Relaxed surfaces of LiCu5Zn4Mg3Al4Se16 (P1)

Miller indices refer to the conventional cell with roughly a = 8.1 Å, b = 8.0 Å, c = 11.3 Å, alpha = 90.0°, beta = 90.0°, gamma = 90.1°. A slab's termination, or an adsorbate's site, needn't be the most stable one. Unless it was free, the lattice is the bulk crystal's, which may come from another functional.

A (100) slab (8 Al, 10 Cu, 2 Li, 6 Mg, 32 Se and 8 Zn atoms), relaxed in r2SCAN with the first 33 atoms held:
66
Lattice="8.031 0 0 0.006 11.3576 0 0 0 28.4963" pbc="T T F"
Zn 6.133 2.807 11.138
Se 4.102 1.298 11.179
Cu 2.134 2.758 11.236
Se 0.075 6.831 11.194
Se 4.084 6.872 11.246
Se 0.132 1.366 11.288
Mg 2.065 8.383 11.261
Mg 6.111 8.384 11.263
Li 4.075 2.63 13.233
Se 2.092 4.152 13.244
Se 6.044 4.171 13.247
Se 6.127 9.98 13.242
Cu 4.064 11.288 13.237
Cu 0.059 5.545 13.261
Al 4.055 5.566 13.253
Se 2.042 9.927 13.293
Al 0.078 11.321 13.258
Se 0.004 1.383 15.204
Cu 6.021 2.762 15.242
Se 4.015 6.932 15.242
Zn 2.04 8.382 15.208
Mg 6.094 8.393 15.22
Se 4.05 1.309 15.289
Zn 2.031 2.799 15.338
Se 0.106 6.886 15.286
Se 6.08 4.175 17.19
Cu 4.064 5.511 17.239
Se 2.085 9.908 17.214
Al 4.049 11.339 17.247
Zn 0.056 0.05 17.258
Se 2.06 4.156 17.322
Al 0.067 5.454 17.255
Se 6.037 9.96 17.26
Se 4.027 6.822 6.834
Se 0.095 1.263 7.058
Se 4.123 1.287 7.201
Se 0.184 6.811 7.226
Mg 6.034 7.988 7.581
Zn 2.228 7.972 7.721
Cu 6.184 2.317 7.821
Zn 2.043 2.372 7.795
Cu 4.11 5.722 8.955
Al 4.113 0.001 9.13
Zn 0.064 0.104 9.11
Se 6.079 4.238 9.19
Al 0.114 5.432 9.18
Se 2.133 9.916 9.206
Se 6.086 9.937 9.219
Se 2.16 4.221 9.309
Se 4.076 1.382 19.185
Zn 6.141 2.774 19.151
Se 4.024 6.966 19.246
Se 0.194 1.442 19.285
Se 0.024 6.82 19.276
Cu 2.231 3.043 19.427
Mg 6.087 8.44 19.417
Mg 1.99 8.454 19.394
Al 3.877 4.96 20.427
Cu 7.997 4.905 20.704
Cu 4.098 10.886 20.668
Al 0.063 10.991 20.778
Se 5.85 3.982 21.303
Se 2.041 9.984 21.476
Se 6.133 9.971 21.494
Se 2.029 4.093 21.584
Li 3.87 2.259 21.662

A (100) slab (8 Al, 10 Cu, 2 Li, 6 Mg, 32 Se and 8 Zn atoms), relaxed in r2SCAN with the first 33 atoms held:
66
Lattice="8.031 0 0 0.006 11.3576 0 0 0 28.4628" pbc="T T F"
Se 6.126 4.175 11.117
Se 2.13 9.909 11.141
Zn 0.102 0.051 11.185
Se 2.106 4.157 11.249
Al 0.112 5.455 11.182
Cu 4.11 5.512 11.166
Se 6.082 9.961 11.187
Al 4.095 11.34 11.174
Se 4.102 1.298 13.15
Zn 6.133 2.807 13.109
Cu 2.134 2.758 13.207
Se 0.075 6.831 13.165
Se 4.084 6.872 13.217
Mg 2.065 8.383 13.232
Mg 6.111 8.384 13.233
Se 0.132 1.366 13.259
Li 4.075 2.63 15.204
Se 2.092 4.152 15.215
Se 6.044 4.171 15.218
Cu 0.059 5.545 15.231
Al 4.055 5.566 15.223
Se 6.127 9.98 15.213
Al 0.078 11.321 15.229
Cu 4.064 11.288 15.208
Se 2.042 9.927 15.263
Se 0.004 1.383 17.174
Cu 6.021 2.762 17.213
Se 4.015 6.932 17.213
Zn 2.04 8.382 17.179
Mg 6.094 8.393 17.19
Se 4.05 1.309 17.26
Zn 2.031 2.799 17.309
Se 0.106 6.886 17.257
Li 4.31 2.341 6.791
Se 6.112 4.192 6.938
Se 6.159 9.979 6.936
Se 2.069 9.836 7.068
Se 2.303 4.032 7.163
Al 0.109 10.932 7.7
Cu 0.176 4.979 7.763
Cu 4.104 10.864 7.766
Al 4.244 5.012 8.112
Cu 5.902 3.031 9.035
Mg 6.157 8.478 9.031
Se 7.974 1.425 9.143
Zn 2.039 8.428 9.085
Se 4.073 1.375 9.23
Se 0.137 6.887 9.194
Se 4.074 7.057 9.246
Zn 2.012 2.768 9.279
Se 6.021 4.254 19.117
Se 2.111 4.231 19.24
Se 2.082 9.883 19.16
Se 6.033 9.943 19.222
Zn 0.077 0.086 19.317
Al 0.06 5.432 19.271
Al 4.036 11.345 19.279
Cu 4.067 5.747 19.515
Cu 1.971 2.31 20.608
Zn 6.11 2.372 20.609
Mg 2.175 7.914 20.803
Mg 5.966 7.976 20.864
Se 4.032 1.274 21.211
Se 0.047 6.721 21.271
Se 0.027 1.259 21.362
Se 4.075 6.719 21.698

A (010) slab (8 Al, 10 Cu, 2 Li, 6 Mg, 32 Se and 8 Zn atoms), relaxed in r2SCAN with the first 33 atoms held:
66
Lattice="8.0437 0 0 0.001 11.3576 0 0 0 28.4646" pbc="T T F"
Se 0.098 1.397 11.177
Se 4.124 1.378 11.245
Mg 2.145 2.975 11.218
Mg 6.102 2.965 11.223
Se 0.029 7.183 11.223
Se 4.13 7.187 11.164
Zn 2.021 8.551 11.242
Cu 6.125 8.596 11.154
Al 4.129 0.037 13.226
Se 2.065 4.526 13.213
Cu 4.132 5.812 13.209
Al 0.082 5.903 13.24
Se 6.075 9.974 13.168
Zn 0.086 11.307 13.232
Se 6.157 4.471 13.267
Se 2.16 9.991 13.274
Se 4.152 1.43 15.191
Mg 2.121 2.974 15.202
Zn 6.068 2.974 15.2
Se 0.138 7.199 15.235
Se 4.104 7.204 15.244
Zn 6.198 8.557 15.195
Se 0.03 1.448 15.255
Cu 2.095 8.598 15.275
Al 0.052 0.015 17.219
Cu 4.085 0.067 17.212
Se 6.091 4.423 17.177
Se 2.094 4.484 17.223
Cu 0.044 5.844 17.238
Al 4.101 5.789 17.205
Li 4.082 8.725 17.227
Se 6.138 10.046 17.215
Se 2.028 10.057 17.243
Se 0.198 7.034 6.833
Se 4.201 1.299 6.864
Se 0.022 1.383 7.215
Se 4.129 7.201 7.274
Mg 2.225 2.575 7.552
Zn 5.97 2.522 7.737
Zn 6.399 8.103 7.698
Cu 1.925 8.186 7.818
Cu 4.123 0.242 9
Cu 0.15 6.127 9.01
Al 0.094 0.021 9.135
Se 2.1 4.49 9.181
Se 6.167 4.462 9.162
Al 4.125 5.773 9.158
Li 4.127 8.767 9.18
Se 6.17 10.064 9.21
Se 2.089 10.087 9.26
Se 0.084 1.438 19.179
Se 4.061 7.217 19.196
Se 7.896 7.321 19.179
Zn 1.944 8.512 19.238
Se 4.108 1.426 19.255
Mg 6.065 3.035 19.34
Mg 2.139 3.057 19.364
Cu 5.894 8.878 19.395
Al 4.249 10.755 20.414
Cu 4.053 5.358 20.719
Al 0.01 5.539 20.67
Zn 0.142 10.942 20.722
Se 2.22 9.868 21.315
Se 1.964 4.517 21.439
Se 6.123 4.471 21.433
Se 6.163 9.972 21.537
